Relaxed structures from a DFT study of these cases:
- a 2-atom Ti cluster on Ru(0001), with a quarter layer of O in hcp hollows (2×2)
- a single Ti adatom on Ru(0001), with a quarter layer of O in hcp hollows (2×2)
- a 3-atom Ti cluster on Ru(0001), with a quarter layer of O in hcp hollows (2×2)

They can include metastable forms and reference structures, such as a clean host or a free molecule. Learned potentials proposed many of the starting structures, and made any amorphous part.

A slab (O4Ru64Ti), relaxed in r2SCAN+rVV10 with the first 32 atoms held:
69
Lattice="10.788 0 0 -5.394 9.3427 0 0 0 26" pbc="T T F"
Ru -0.004 1.56 2
Ru 2.693 1.56 2
Ru 5.39 1.56 2
Ru 8.087 1.56 2
Ru -1.353 3.896 2
Ru 1.344 3.896 2
Ru 4.041 3.896 2
Ru 6.738 3.896 2
Ru -2.701 6.231 2
Ru -0.004 6.231 2
Ru 2.693 6.231 2
Ru 5.39 6.231 2
Ru -4.05 8.567 2
Ru -1.353 8.567 2
Ru 1.344 8.567 2
Ru 4.041 8.567 2
Ru 1.344 0.781 4.126
Ru 4.041 0.781 4.126
Ru 6.738 0.781 4.126
Ru 9.435 0.781 4.126
Ru -0.004 3.117 4.126
Ru 2.693 3.117 4.126
Ru 5.39 3.117 4.126
Ru 8.087 3.117 4.126
Ru -1.353 5.453 4.126
Ru 1.344 5.453 4.126
Ru 4.041 5.453 4.126
Ru 6.738 5.453 4.126
Ru -2.701 7.788 4.126
Ru -0.004 7.788 4.126
Ru 2.693 7.788 4.126
Ru 5.39 7.788 4.126
Ru 8.091 1.547 6.231
Ru -0.004 1.56 6.203
Ru -1.34 3.898 6.231
Ru 2.701 6.226 6.222
Ru 2.682 1.545 6.257
Ru 5.388 1.563 6.252
Ru 1.332 3.898 6.288
Ru 4.052 3.908 6.258
Ru 6.734 3.898 6.252
Ru -2.706 6.231 6.253
Ru 0.008 6.23 6.26
Ru 5.384 6.216 6.258
Ru -4.042 8.584 6.257
Ru -1.365 8.574 6.257
Ru 1.351 8.557 6.26
Ru 4.033 8.576 6.288
Ru 4.016 0.763 8.299
Ru 6.779 0.755 8.299
Ru 2.711 3.094 8.286
Ru 5.338 3.093 8.342
Ru 8.106 3.106 8.301
Ru -1.31 5.431 8.299
Ru 4.068 5.437 8.348
Ru 6.733 5.509 8.342
Ru -2.698 7.819 8.299
Ru -0.049 7.814 8.288
Ru 5.419 7.783 8.286
Ru 1.424 0.735 8.369
Ru 9.351 0.748 8.383
Ru -0.018 3.206 8.384
Ru 1.259 5.405 8.374
Ru 2.692 7.886 8.375
O 0.01 1.551 9.501
O 2.668 6.245 9.498
O 5.369 3.039 10.369
Ti 6.96 3.767 10.446
O 6.795 5.509 10.369

A slab (O4Ru64Ti), relaxed in r2SCAN+rVV10 with the first 32 atoms held:
69
Lattice="10.788 0 0 -5.394 9.3427 0 0 0 26" pbc="T T F"
Ru -0.004 1.56 2
Ru 2.693 1.56 2
Ru 5.39 1.56 2
Ru 8.087 1.56 2
Ru -1.353 3.896 2
Ru 1.344 3.896 2
Ru 4.041 3.896 2
Ru 6.738 3.896 2
Ru -2.701 6.231 2
Ru -0.004 6.231 2
Ru 2.693 6.231 2
Ru 5.39 6.231 2
Ru -4.05 8.567 2
Ru -1.353 8.567 2
Ru 1.344 8.567 2
Ru 4.041 8.567 2
Ru 1.344 0.781 4.126
Ru 4.041 0.781 4.126
Ru 6.738 0.781 4.126
Ru 9.435 0.781 4.126
Ru -0.004 3.117 4.126
Ru 2.693 3.117 4.126
Ru 5.39 3.117 4.126
Ru 8.087 3.117 4.126
Ru -1.353 5.453 4.126
Ru 1.344 5.453 4.126
Ru 4.041 5.453 4.126
Ru 6.738 5.453 4.126
Ru -2.701 7.788 4.126
Ru -0.004 7.788 4.126
Ru 2.693 7.788 4.126
Ru 5.39 7.788 4.126
Ru 2.692 1.533 6.244
Ru 0.001 1.554 6.223
Ru 5.388 1.559 6.206
Ru -1.353 3.924 6.239
Ru 1.334 3.903 6.235
Ru 4.069 3.912 6.206
Ru -2.698 6.231 6.228
Ru 8.08 1.54 6.26
Ru 6.727 3.896 6.279
Ru -0.005 6.215 6.269
Ru 2.682 6.223 6.263
Ru 5.399 6.235 6.262
Ru -4.041 8.569 6.271
Ru -1.369 8.573 6.29
Ru 1.35 8.58 6.258
Ru 4.032 8.57 6.26
Ru 9.391 0.761 8.313
Ru -0.069 3.065 8.311
Ru 2.763 3.12 8.256
Ru 8.111 3.094 8.27
Ru 4.098 5.437 8.305
Ru 0.034 7.774 8.293
Ru 2.681 7.788 8.303
Ru 5.338 7.794 8.291
Ru 3.958 0.733 8.39
Ru 6.824 0.727 8.365
Ru 1.376 0.814 8.412
Ru 5.39 3.199 8.375
Ru -1.303 5.419 8.352
Ru 6.648 5.4 8.372
Ru 1.314 5.452 8.39
Ru -2.709 7.888 8.376
O 5.41 1.523 9.49
O -2.72 6.236 9.483
O 0.413 1.921 9.993
Ti 1.609 3.337 10.316
O 1.145 5.029 10.386

A slab (O4Ru64Ti), relaxed in RPBE with the first 32 atoms held:
69
Lattice="10.788 0 0 -5.394 9.3427 0 0 0 26" pbc="T T F"
Ru -0.004 1.56 2
Ru 2.693 1.56 2
Ru 5.39 1.56 2
Ru 8.087 1.56 2
Ru -1.353 3.896 2
Ru 1.344 3.896 2
Ru 4.041 3.896 2
Ru 6.738 3.896 2
Ru -2.701 6.231 2
Ru -0.004 6.231 2
Ru 2.693 6.231 2
Ru 5.39 6.231 2
Ru -4.05 8.567 2
Ru -1.353 8.567 2
Ru 1.344 8.567 2
Ru 4.041 8.567 2
Ru 1.344 0.781 4.126
Ru 4.041 0.781 4.126
Ru 6.738 0.781 4.126
Ru 9.435 0.781 4.126
Ru -0.004 3.117 4.126
Ru 2.693 3.117 4.126
Ru 5.39 3.117 4.126
Ru 8.087 3.117 4.126
Ru -1.353 5.453 4.126
Ru 1.344 5.453 4.126
Ru 4.041 5.453 4.126
Ru 6.738 5.453 4.126
Ru -2.701 7.788 4.126
Ru -0.004 7.788 4.126
Ru 2.693 7.788 4.126
Ru 5.39 7.788 4.126
Ru -0.005 1.56 6.242
Ru 2.682 1.548 6.306
Ru 8.091 1.549 6.281
Ru 5.387 1.565 6.304
Ru -1.341 3.897 6.281
Ru 1.334 3.898 6.342
Ru 4.052 3.906 6.31
Ru 6.734 3.898 6.303
Ru -2.708 6.231 6.305
Ru 0.006 6.23 6.312
Ru 2.701 6.226 6.262
Ru 5.386 6.216 6.311
Ru -4.045 8.582 6.306
Ru -1.363 8.572 6.308
Ru 1.351 8.558 6.312
Ru 4.034 8.575 6.342
Ru 4.018 0.766 8.39
Ru 6.772 0.759 8.392
Ru 2.711 3.095 8.377
Ru 8.101 3.109 8.39
Ru -1.317 5.434 8.392
Ru 4.048 5.449 8.436
Ru -2.699 7.816 8.391
Ru -0.047 7.813 8.384
Ru 5.418 7.784 8.377
Ru 1.406 0.746 8.467
Ru 9.362 0.751 8.484
Ru 5.34 3.095 8.462
Ru -0.014 3.195 8.484
Ru 1.268 5.411 8.474
Ru 6.732 5.506 8.462
Ru 2.691 7.875 8.474
O 0.008 1.553 9.666
O 2.661 6.25 9.663
O 5.372 3.018 10.534
O 6.814 5.517 10.534
Ti 6.969 3.762 10.6

A slab (O4Ru64Ti), relaxed in PBEsol with the first 32 atoms held:
69
Lattice="10.788 0 0 -5.394 9.3427 0 0 0 26" pbc="T T F"
Ru -0.004 1.56 2
Ru 2.693 1.56 2
Ru 5.39 1.56 2
Ru 8.087 1.56 2
Ru -1.353 3.896 2
Ru 1.344 3.896 2
Ru 4.041 3.896 2
Ru 6.738 3.896 2
Ru -2.701 6.231 2
Ru -0.004 6.231 2
Ru 2.693 6.231 2
Ru 5.39 6.231 2
Ru -4.05 8.567 2
Ru -1.353 8.567 2
Ru 1.344 8.567 2
Ru 4.041 8.567 2
Ru 1.344 0.781 4.126
Ru 4.041 0.781 4.126
Ru 6.738 0.781 4.126
Ru 9.435 0.781 4.126
Ru -0.004 3.117 4.126
Ru 2.693 3.117 4.126
Ru 5.39 3.117 4.126
Ru 8.087 3.117 4.126
Ru -1.353 5.453 4.126
Ru 1.344 5.453 4.126
Ru 4.041 5.453 4.126
Ru 6.738 5.453 4.126
Ru -2.701 7.788 4.126
Ru -0.004 7.788 4.126
Ru 2.693 7.788 4.126
Ru 5.39 7.788 4.126
Ru 2.682 1.547 6.247
Ru 8.09 1.548 6.224
Ru -0.005 1.56 6.199
Ru 5.387 1.564 6.248
Ru -1.341 3.899 6.224
Ru 6.734 3.898 6.245
Ru -2.706 6.231 6.248
Ru 2.7 6.227 6.215
Ru -4.044 8.582 6.247
Ru -1.363 8.573 6.246
Ru 1.334 3.897 6.278
Ru 4.051 3.907 6.251
Ru 0.006 6.231 6.251
Ru 5.385 6.217 6.251
Ru 1.35 8.559 6.251
Ru 4.035 8.575 6.278
Ru 4.016 0.764 8.284
Ru 6.777 0.756 8.288
Ru 2.712 3.093 8.275
Ru 5.337 3.091 8.337
Ru 8.106 3.106 8.284
Ru -1.312 5.432 8.288
Ru 4.056 5.444 8.332
Ru 6.734 5.511 8.337
Ru -2.699 7.819 8.285
Ru -0.05 7.815 8.276
Ru 5.42 7.784 8.275
Ru 1.415 0.74 8.352
Ru 9.356 0.75 8.365
Ru -0.017 3.201 8.365
Ru 1.264 5.409 8.357
Ru 2.691 7.879 8.357
O 0.007 1.553 9.484
O 2.661 6.249 9.486
O 5.374 3.041 10.344
O 6.796 5.504 10.344
Ti 6.969 3.762 10.419

A slab (O4Ru64Ti2), relaxed in r2SCAN+rVV10 with the first 32 atoms held:
70
Lattice="10.788 0 0 -5.394 9.3427 0 0 0 26" pbc="T T F"
Ru -0.004 1.56 2
Ru 2.693 1.56 2
Ru 5.39 1.56 2
Ru 8.087 1.56 2
Ru -1.353 3.896 2
Ru 1.344 3.896 2
Ru 4.041 3.896 2
Ru 6.738 3.896 2
Ru -2.701 6.231 2
Ru -0.004 6.231 2
Ru 2.693 6.231 2
Ru 5.39 6.231 2
Ru -4.05 8.567 2
Ru -1.353 8.567 2
Ru 1.344 8.567 2
Ru 4.041 8.567 2
Ru 1.344 0.781 4.126
Ru 4.041 0.781 4.126
Ru 6.738 0.781 4.126
Ru 9.435 0.781 4.126
Ru -0.004 3.117 4.126
Ru 2.693 3.117 4.126
Ru 5.39 3.117 4.126
Ru 8.087 3.117 4.126
Ru -1.353 5.453 4.126
Ru 1.344 5.453 4.126
Ru 4.041 5.453 4.126
Ru 6.738 5.453 4.126
Ru -2.701 7.788 4.126
Ru -0.004 7.788 4.126
Ru 2.693 7.788 4.126
Ru 5.39 7.788 4.126
Ru 5.375 1.555 6.228
Ru 1.345 3.868 6.205
Ru -2.713 6.244 6.233
Ru 0.006 6.206 6.217
Ru 2.694 6.258 6.218
Ru -1.365 8.569 6.234
Ru 1.353 8.569 6.246
Ru 4.035 8.575 6.249
Ru -0.006 1.562 6.263
Ru 2.699 1.562 6.288
Ru 8.101 1.56 6.252
Ru -1.357 3.891 6.262
Ru 4.03 3.884 6.264
Ru 6.734 3.893 6.252
Ru 5.387 6.232 6.253
Ru -4.05 8.57 6.256
Ru 1.345 0.749 8.308
Ru 6.706 0.845 8.318
Ru 9.442 0.791 8.309
Ru 2.678 3.141 8.346
Ru 5.371 3.141 8.3
Ru 8.088 3.089 8.295
Ru -1.45 5.446 8.33
Ru 1.393 5.426 8.296
Ru 4.043 5.501 8.293
Ru 6.703 5.474 8.29
Ru -0.049 7.716 8.291
Ru -2.722 7.809 8.303
Ru 5.36 7.787 8.311
Ru 4.11 0.749 8.398
Ru -0.013 3.118 8.356
Ru 2.731 7.772 8.357
O 1.152 4.081 9.859
O 5.534 0.818 10.06
O -1.571 5.302 10.349
Ti 0.924 8.507 10.357
Ti 0.138 5.647 10.516
O 0.612 7.123 11.509

A slab (O4Ru64Ti2), relaxed in RPBE with the first 32 atoms held:
70
Lattice="10.788 0 0 -5.394 9.3427 0 0 0 26" pbc="T T F"
Ru -0.004 1.56 2
Ru 2.693 1.56 2
Ru 5.39 1.56 2
Ru 8.087 1.56 2
Ru -1.353 3.896 2
Ru 1.344 3.896 2
Ru 4.041 3.896 2
Ru 6.738 3.896 2
Ru -2.701 6.231 2
Ru -0.004 6.231 2
Ru 2.693 6.231 2
Ru 5.39 6.231 2
Ru -4.05 8.567 2
Ru -1.353 8.567 2
Ru 1.344 8.567 2
Ru 4.041 8.567 2
Ru 1.344 0.781 4.126
Ru 4.041 0.781 4.126
Ru 6.738 0.781 4.126
Ru 9.435 0.781 4.126
Ru -0.004 3.117 4.126
Ru 2.693 3.117 4.126
Ru 5.39 3.117 4.126
Ru 8.087 3.117 4.126
Ru -1.353 5.453 4.126
Ru 1.344 5.453 4.126
Ru 4.041 5.453 4.126
Ru 6.738 5.453 4.126
Ru -2.701 7.788 4.126
Ru -0.004 7.788 4.126
Ru 2.693 7.788 4.126
Ru 5.39 7.788 4.126
Ru -0.008 1.564 6.316
Ru 2.698 1.561 6.34
Ru 5.377 1.556 6.279
Ru 8.097 1.56 6.304
Ru -1.356 3.895 6.318
Ru 1.343 3.873 6.257
Ru 4.031 3.885 6.312
Ru 6.733 3.892 6.297
Ru -2.71 6.242 6.283
Ru 0.003 6.211 6.27
Ru 5.386 6.232 6.303
Ru 2.689 6.253 6.269
Ru -4.05 8.572 6.307
Ru -1.361 8.567 6.285
Ru 1.35 8.57 6.295
Ru 4.034 8.572 6.296
Ru 1.345 0.752 8.4
Ru 6.709 0.842 8.42
Ru 9.438 0.789 8.403
Ru 2.685 3.132 8.434
Ru 8.084 3.091 8.384
Ru 5.374 3.15 8.389
Ru -1.45 5.449 8.45
Ru 1.386 5.425 8.399
Ru 4.043 5.495 8.384
Ru 6.699 5.472 8.379
Ru -0.041 7.719 8.397
Ru -2.724 7.811 8.392
Ru 2.725 7.777 8.449
Ru 5.364 7.789 8.403
Ru 4.095 0.757 8.495
Ru -0.012 3.117 8.457
O 1.142 4.092 10.014
O 5.551 0.816 10.216
O -1.608 5.323 10.512
Ti 0.967 8.512 10.514
Ti 0.114 5.659 10.676
O 0.629 7.136 11.693

A slab (O4Ru64Ti2), relaxed in PBEsol with the first 32 atoms held:
70
Lattice="10.788 0 0 -5.394 9.3427 0 0 0 26" pbc="T T F"
Ru -0.004 1.56 2
Ru 2.693 1.56 2
Ru 5.39 1.56 2
Ru 8.087 1.56 2
Ru -1.353 3.896 2
Ru 1.344 3.896 2
Ru 4.041 3.896 2
Ru 6.738 3.896 2
Ru -2.701 6.231 2
Ru -0.004 6.231 2
Ru 2.693 6.231 2
Ru 5.39 6.231 2
Ru -4.05 8.567 2
Ru -1.353 8.567 2
Ru 1.344 8.567 2
Ru 4.041 8.567 2
Ru 1.344 0.781 4.126
Ru 4.041 0.781 4.126
Ru 6.738 0.781 4.126
Ru 9.435 0.781 4.126
Ru -0.004 3.117 4.126
Ru 2.693 3.117 4.126
Ru 5.39 3.117 4.126
Ru 8.087 3.117 4.126
Ru -1.353 5.453 4.126
Ru 1.344 5.453 4.126
Ru 4.041 5.453 4.126
Ru 6.738 5.453 4.126
Ru -2.701 7.788 4.126
Ru -0.004 7.788 4.126
Ru 2.693 7.788 4.126
Ru 5.39 7.788 4.126
Ru 5.375 1.555 6.222
Ru 8.099 1.561 6.243
Ru 1.345 3.868 6.198
Ru 6.734 3.891 6.244
Ru -2.712 6.243 6.228
Ru 0.004 6.208 6.212
Ru 5.387 6.232 6.242
Ru 2.694 6.258 6.211
Ru -4.05 8.571 6.246
Ru -1.363 8.568 6.228
Ru 1.351 8.569 6.239
Ru 4.035 8.575 6.241
Ru -0.007 1.562 6.256
Ru 2.697 1.562 6.279
Ru -1.359 3.893 6.256
Ru 4.029 3.884 6.255
Ru 1.342 0.746 8.296
Ru 6.707 0.845 8.312
Ru 9.444 0.791 8.296
Ru -0.014 3.12 8.342
Ru 2.674 3.143 8.338
Ru 5.373 3.146 8.287
Ru 8.082 3.086 8.284
Ru -1.447 5.447 8.332
Ru 1.394 5.429 8.277
Ru 4.046 5.499 8.28
Ru 6.702 5.474 8.277
Ru -0.047 7.714 8.286
Ru -2.727 7.809 8.289
Ru 2.731 7.774 8.337
Ru 5.363 7.789 8.294
Ru 4.111 0.746 8.383
O 1.179 4.06 9.804
O 5.504 0.796 10.021
O -1.544 5.32 10.334
Ti 0.94 8.503 10.336
Ti 0.171 5.657 10.486
O 0.646 7.121 11.489

A slab (O4Ru64Ti3), relaxed in r2SCAN+rVV10 with the first 32 atoms held:
71
Lattice="10.788 0 0 -5.394 9.3427 0 0 0 26" pbc="T T F"
Ru -0.004 1.56 2
Ru 2.693 1.56 2
Ru 5.39 1.56 2
Ru 8.087 1.56 2
Ru -1.353 3.896 2
Ru 1.344 3.896 2
Ru 4.041 3.896 2
Ru 6.738 3.896 2
Ru -2.701 6.231 2
Ru -0.004 6.231 2
Ru 2.693 6.231 2
Ru 5.39 6.231 2
Ru -4.05 8.567 2
Ru -1.353 8.567 2
Ru 1.344 8.567 2
Ru 4.041 8.567 2
Ru 1.344 0.781 4.126
Ru 4.041 0.781 4.126
Ru 6.738 0.781 4.126
Ru 9.435 0.781 4.126
Ru -0.004 3.117 4.126
Ru 2.693 3.117 4.126
Ru 5.39 3.117 4.126
Ru 8.087 3.117 4.126
Ru -1.353 5.453 4.126
Ru 1.344 5.453 4.126
Ru 4.041 5.453 4.126
Ru 6.738 5.453 4.126
Ru -2.701 7.788 4.126
Ru -0.004 7.788 4.126
Ru 2.693 7.788 4.126
Ru 5.39 7.788 4.126
Ru 5.386 1.547 6.226
Ru 0.003 1.559 6.25
Ru 2.687 1.552 6.249
Ru 8.087 1.555 6.234
Ru -1.35 3.903 6.242
Ru 1.35 3.894 6.236
Ru 4.024 3.892 6.229
Ru 6.736 3.895 6.232
Ru -2.697 6.235 6.237
Ru 2.696 6.232 6.24
Ru 5.386 6.232 6.226
Ru -0.001 6.234 6.261
Ru -4.046 8.566 6.255
Ru -1.349 8.571 6.265
Ru 1.339 8.567 6.257
Ru 4.043 8.576 6.258
Ru 1.343 0.77 8.299
Ru 4.029 0.811 8.307
Ru 9.451 0.814 8.297
Ru 0.002 3.107 8.296
Ru 2.702 3.126 8.312
Ru 5.375 3.104 8.3
Ru 8.084 3.077 8.292
Ru -1.419 5.392 8.334
Ru 4.092 5.386 8.325
Ru 6.704 5.467 8.286
Ru -2.732 7.803 8.294
Ru 5.408 7.783 8.294
Ru 6.73 0.845 8.356
Ru 1.353 5.425 8.374
Ru -0.092 7.792 8.413
Ru 2.779 7.801 8.393
O -1.484 5.005 10.332
Ti 1.357 8.832 10.32
Ti 2.856 5.927 10.446
Ti 0.029 5.889 10.568
O -0.155 7.795 10.587
O 2.903 7.793 10.552
O 1.533 5.418 11.572

A slab (O4Ru64Ti3), relaxed in r2SCAN+rVV10 with the first 32 atoms held:
71
Lattice="10.788 0 0 -5.394 9.3427 0 0 0 26" pbc="T T F"
Ru -0.004 1.56 2
Ru 2.693 1.56 2
Ru 5.39 1.56 2
Ru 8.087 1.56 2
Ru -1.353 3.896 2
Ru 1.344 3.896 2
Ru 4.041 3.896 2
Ru 6.738 3.896 2
Ru -2.701 6.231 2
Ru -0.004 6.231 2
Ru 2.693 6.231 2
Ru 5.39 6.231 2
Ru -4.05 8.567 2
Ru -1.353 8.567 2
Ru 1.344 8.567 2
Ru 4.041 8.567 2
Ru 1.344 0.781 4.126
Ru 4.041 0.781 4.126
Ru 6.738 0.781 4.126
Ru 9.435 0.781 4.126
Ru -0.004 3.117 4.126
Ru 2.693 3.117 4.126
Ru 5.39 3.117 4.126
Ru 8.087 3.117 4.126
Ru -1.353 5.453 4.126
Ru 1.344 5.453 4.126
Ru 4.041 5.453 4.126
Ru 6.738 5.453 4.126
Ru -2.701 7.788 4.126
Ru -0.004 7.788 4.126
Ru 2.693 7.788 4.126
Ru 5.39 7.788 4.126
Ru 2.679 1.564 6.211
Ru 5.395 1.552 6.241
Ru -1.366 3.889 6.242
Ru 1.338 3.889 6.245
Ru 4.039 3.889 6.249
Ru 6.737 3.898 6.248
Ru -2.71 6.242 6.249
Ru -0.001 6.238 6.23
Ru 2.682 6.223 6.215
Ru 5.39 6.225 6.245
Ru -1.345 8.552 6.237
Ru 1.34 8.57 6.234
Ru 4.049 8.58 6.221
Ru -0.012 1.564 6.266
Ru 8.092 1.556 6.269
Ru -4.037 8.574 6.262
Ru 1.338 0.771 8.306
Ru 3.981 0.83 8.312
Ru 9.444 0.769 8.321
Ru -0.023 3.148 8.335
Ru 2.726 3.099 8.299
Ru 5.378 3.129 8.307
Ru 8.052 3.112 8.3
Ru -1.359 5.428 8.319
Ru 1.325 5.426 8.328
Ru 4.035 5.449 8.293
Ru 6.735 5.456 8.3
Ru -2.712 7.786 8.326
Ru 2.768 7.758 8.288
Ru 5.397 7.796 8.305
Ru 6.73 0.825 8.404
Ru 0.041 7.784 8.491
O -0.119 4.758 9.893
Ti -0.719 9.283 10.442
Ti 2.034 8.297 10.457
O 6.452 0.525 10.668
Ti -0.171 6.494 10.688
O 1.434 6.897 11.449
O -1.298 7.812 11.361

A slab (O4Ru64Ti3), relaxed in RPBE with the first 32 atoms held:
71
Lattice="10.788 0 0 -5.394 9.3427 0 0 0 26" pbc="T T F"
Ru -0.004 1.56 2
Ru 2.693 1.56 2
Ru 5.39 1.56 2
Ru 8.087 1.56 2
Ru -1.353 3.896 2
Ru 1.344 3.896 2
Ru 4.041 3.896 2
Ru 6.738 3.896 2
Ru -2.701 6.231 2
Ru -0.004 6.231 2
Ru 2.693 6.231 2
Ru 5.39 6.231 2
Ru -4.05 8.567 2
Ru -1.353 8.567 2
Ru 1.344 8.567 2
Ru 4.041 8.567 2
Ru 1.344 0.781 4.126
Ru 4.041 0.781 4.126
Ru 6.738 0.781 4.126
Ru 9.435 0.781 4.126
Ru -0.004 3.117 4.126
Ru 2.693 3.117 4.126
Ru 5.39 3.117 4.126
Ru 8.087 3.117 4.126
Ru -1.353 5.453 4.126
Ru 1.344 5.453 4.126
Ru 4.041 5.453 4.126
Ru 6.738 5.453 4.126
Ru -2.701 7.788 4.126
Ru -0.004 7.788 4.126
Ru 2.693 7.788 4.126
Ru 5.39 7.788 4.126
Ru 5.386 1.549 6.273
Ru 0.001 1.56 6.299
Ru 2.688 1.553 6.299
Ru 8.088 1.557 6.281
Ru -1.35 3.905 6.295
Ru 1.348 3.897 6.284
Ru 4.027 3.892 6.276
Ru 6.736 3.895 6.279
Ru -2.695 6.233 6.289
Ru -0.002 6.235 6.319
Ru 2.693 6.234 6.291
Ru 5.387 6.232 6.274
Ru -4.046 8.566 6.306
Ru -1.347 8.569 6.317
Ru 1.34 8.563 6.308
Ru 4.041 8.573 6.305
Ru 1.341 0.774 8.393
Ru 4.032 0.811 8.397
Ru 6.73 0.831 8.448
Ru 9.45 0.812 8.387
Ru 0.007 3.104 8.388
Ru 2.698 3.125 8.403
Ru 5.379 3.105 8.393
Ru 8.076 3.078 8.381
Ru 4.083 5.394 8.42
Ru 6.705 5.463 8.377
Ru -2.73 7.798 8.384
Ru 5.407 7.781 8.384
Ru -1.419 5.398 8.455
Ru 1.351 5.431 8.474
Ru -0.081 7.797 8.529
Ru 2.77 7.804 8.51
O -1.515 5.039 10.506
Ti 1.372 8.844 10.487
Ti 2.872 5.932 10.603
Ti 0.016 5.905 10.73
O 2.939 7.812 10.748
O -0.16 7.833 10.792
O 1.544 5.367 11.72

A slab (O4Ru64Ti3), relaxed in PBEsol with the first 32 atoms held:
71
Lattice="10.788 0 0 -5.394 9.3427 0 0 0 26" pbc="T T F"
Ru -0.004 1.56 2
Ru 2.693 1.56 2
Ru 5.39 1.56 2
Ru 8.087 1.56 2
Ru -1.353 3.896 2
Ru 1.344 3.896 2
Ru 4.041 3.896 2
Ru 6.738 3.896 2
Ru -2.701 6.231 2
Ru -0.004 6.231 2
Ru 2.693 6.231 2
Ru 5.39 6.231 2
Ru -4.05 8.567 2
Ru -1.353 8.567 2
Ru 1.344 8.567 2
Ru 4.041 8.567 2
Ru 1.344 0.781 4.126
Ru 4.041 0.781 4.126
Ru 6.738 0.781 4.126
Ru 9.435 0.781 4.126
Ru -0.004 3.117 4.126
Ru 2.693 3.117 4.126
Ru 5.39 3.117 4.126
Ru 8.087 3.117 4.126
Ru -1.353 5.453 4.126
Ru 1.344 5.453 4.126
Ru 4.041 5.453 4.126
Ru 6.738 5.453 4.126
Ru -2.701 7.788 4.126
Ru -0.004 7.788 4.126
Ru 2.693 7.788 4.126
Ru 5.39 7.788 4.126
Ru 5.386 1.548 6.22
Ru 0.002 1.56 6.242
Ru 2.688 1.554 6.242
Ru 8.088 1.557 6.226
Ru -1.351 3.903 6.238
Ru 1.35 3.894 6.228
Ru 4.025 3.891 6.222
Ru 6.736 3.894 6.226
Ru -2.698 6.234 6.232
Ru 2.696 6.234 6.234
Ru 5.387 6.233 6.219
Ru -4.047 8.566 6.246
Ru 1.339 8.565 6.249
Ru 4.043 8.575 6.248
Ru -0.002 6.235 6.255
Ru -1.349 8.57 6.257
Ru 1.342 0.771 8.285
Ru 4.032 0.812 8.295
Ru 6.729 0.84 8.334
Ru 9.452 0.814 8.285
Ru 0.003 3.104 8.286
Ru 2.703 3.126 8.301
Ru 5.376 3.103 8.289
Ru 8.082 3.076 8.282
Ru -1.418 5.394 8.328
Ru 4.089 5.39 8.307
Ru 6.706 5.467 8.274
Ru -2.735 7.8 8.28
Ru 5.411 7.781 8.282
Ru 1.357 5.425 8.352
Ru -0.09 7.794 8.402
Ru 2.778 7.801 8.383
O -1.476 5.021 10.306
Ti 1.359 8.833 10.304
Ti 2.855 5.94 10.422
Ti 0.041 5.906 10.536
O 2.91 7.803 10.52
O -0.159 7.807 10.553
O 1.536 5.443 11.551
